Relaxed surfaces of Ta4Mo2C5 (R-3m)

Miller indices refer to the conventional cell with roughly a = 3.1 Å, c = 45.1 Å. A slab's termination, or an adsorbate's site, needn't be the most stable one. Unless it was free, the lattice is the bulk crystal's, which may come from another functional.

A (0 1 -1 11) slab (25 C, 10 Mo and 20 Ta atoms), relaxed in r2SCAN:
55
Lattice="3.1268 0 0 1.5634 17.9891 0 0 0 24.5084" pbc="T T F"
C 3.128 4.586 7.638
C 3.128 7.717 7.624
C 3.13 10.883 7.591
C 3.127 1.424 7.717
Ta 1.565 6.153 7.813
Ta 1.566 9.28 7.784
C 1.562 16.262 7.778
Ta 1.563 3.001 7.886
Mo 1.567 12.208 7.873
Ta 3.127 17.855 7.952
Mo 3.124 14.891 8.104
Mo 3.129 10.769 9.841
C 1.565 6.214 9.906
Ta 3.128 7.804 9.933
C 1.565 9.351 9.87
Ta 3.126 1.535 10.027
C 1.564 3.06 9.992
Ta 3.128 4.587 9.957
C 3.125 14.723 10.143
Ta 1.562 16.283 10.094
C 3.126 17.895 10.053
Mo 1.561 13.29 10.191
Mo 1.565 9.238 12.016
C 3.128 7.866 12.142
Ta 1.563 3.098 12.195
C 3.128 4.701 12.187
Ta 1.565 6.279 12.159
Ta 1.563 -0.001 12.314
C 3.127 1.548 12.254
Ta 3.125 14.806 12.349
C 1.563 16.384 12.321
C 1.562 13.22 12.367
Mo 3.125 11.848 12.493
Mo 3.13 7.795 14.317
Ta 3.128 4.803 14.414
C 1.565 6.363 14.366
C 1.563 0.036 14.516
Ta 3.127 1.562 14.482
C 1.564 3.191 14.455
C 3.125 11.735 14.639
Ta 1.562 13.281 14.575
C 3.126 14.872 14.602
Ta 1.562 16.499 14.552
Mo 1.561 10.317 14.668
Mo 1.566 6.194 16.404
Ta 1.564 0.095 16.622
Ta 1.564 3.231 16.556
Mo 3.123 8.877 16.635
C 3.128 4.823 16.731
Ta 3.124 11.806 16.724
Ta 3.125 14.933 16.695
C 3.127 1.672 16.792
C 1.561 10.203 16.918
C 1.562 13.369 16.885
C 1.563 16.499 16.87

A (0 1 -1 14) slab (25 C, 10 Mo and 20 Ta atoms), relaxed in r2SCAN:
55
Lattice="3.1268 0 0 0 19.6141 0 0 0 24.3942" pbc="T T F"
C 0 19.082 7.335
Mo 1.563 17.76 7.549
Ta 1.563 1.023 7.738
C 0 2.589 7.674
Ta 1.563 4.116 8.036
C 0 5.719 7.975
Ta 1.563 7.241 8.332
C 0 8.81 8.324
Ta 1.563 10.344 8.626
C 0 11.95 8.599
Mo 1.563 13.239 8.998
Mo 0 15.719 9.548
C 1.563 17.197 9.494
Ta 0 18.804 9.653
C 1.563 0.796 9.83
Ta 0 2.409 9.991
C 1.563 3.929 10.135
Ta 0 5.45 10.278
C 1.563 7.074 10.416
Ta 0 8.636 10.653
C 1.563 10.182 10.707
Mo 0 11.594 10.841
Mo 1.563 14.057 11.511
C 0 15.487 11.567
Ta 1.563 17.075 11.706
C 0 18.627 11.878
Ta 1.563 0.611 12.076
C 0 2.168 12.197
Ta 1.563 3.724 12.318
C 0 5.322 12.516
Ta 1.563 6.874 12.688
C 0 8.463 12.828
Mo 1.563 9.892 12.883
Mo 0 12.356 13.553
C 1.563 13.768 13.687
Ta 0 15.314 13.741
C 1.563 16.875 13.978
Ta 0 18.499 14.116
C 1.563 0.406 14.259
Ta 0 1.926 14.403
C 1.563 3.54 14.564
Ta 0 5.146 14.741
Mo 0 8.231 14.847
C 1.563 6.753 14.901
Mo 1.563 10.71 15.396
C 0 12 15.795
Ta 1.563 13.605 15.768
C 0 15.139 16.07
Ta 1.563 16.708 16.063
Ta 1.563 0.219 16.358
C 0 18.23 16.419
C 0 1.747 16.721
Ta 1.563 3.312 16.656
Mo 1.563 6.189 16.845
C 0 4.868 17.06

A (01-18) slab (25 C, 10 Mo and 20 Ta atoms), relaxed in r2SCAN:
55
Lattice="3.1268 0 0 0 16.6483 0 0 0 27.3306" pbc="T T F"
C 1.563 14.671 7.792
Mo 0 15.937 7.928
Ta 0 13.11 8.247
C 1.563 11.571 8.299
C 1.563 8.483 8.706
Ta 0 10.049 8.691
Ta 0 6.947 9.142
C 1.563 5.37 9.177
C 1.563 2.281 9.648
Ta 0 3.86 9.626
Mo 0 0.922 10.041
Mo 1.563 14.909 10.056
C 0 13.496 10.3
Ta 1.563 11.966 10.595
C 0 10.384 10.75
Ta 1.563 8.776 11.007
C 0 7.274 11.23
Ta 1.563 5.768 11.452
C 0 4.173 11.699
Ta 1.563 2.584 11.958
C 0 1.045 12.158
Mo 0 13.659 12.45
Mo 1.563 16.323 12.433
C 1.563 12.319 12.763
Ta 0 10.753 12.949
C 1.563 9.195 13.194
Ta 0 7.607 13.424
C 1.563 6.077 13.665
Ta 0 4.548 13.906
C 1.563 2.96 14.137
Ta 0 1.402 14.381
C 1.563 16.484 14.568
Mo 1.563 12.48 14.897
Mo 0 15.144 14.881
C 0 11.11 15.173
Ta 1.563 9.57 15.373
C 0 7.982 15.631
Ta 1.563 6.387 15.878
C 0 4.881 16.101
Ta 1.563 3.379 16.324
C 0 1.771 16.58
Ta 1.563 0.188 16.736
C 0 15.307 17.03
Mo 0 11.233 17.29
Mo 1.563 13.894 17.275
Ta 0 8.295 17.704
C 1.563 9.873 17.683
Ta 0 5.207 18.189
C 1.563 6.785 18.154
Ta 0 2.106 18.64
C 1.563 3.672 18.625
C 1.563 0.584 19.031
Ta 0 15.693 19.084
Mo 0 12.866 19.403
C 1.563 14.132 19.539
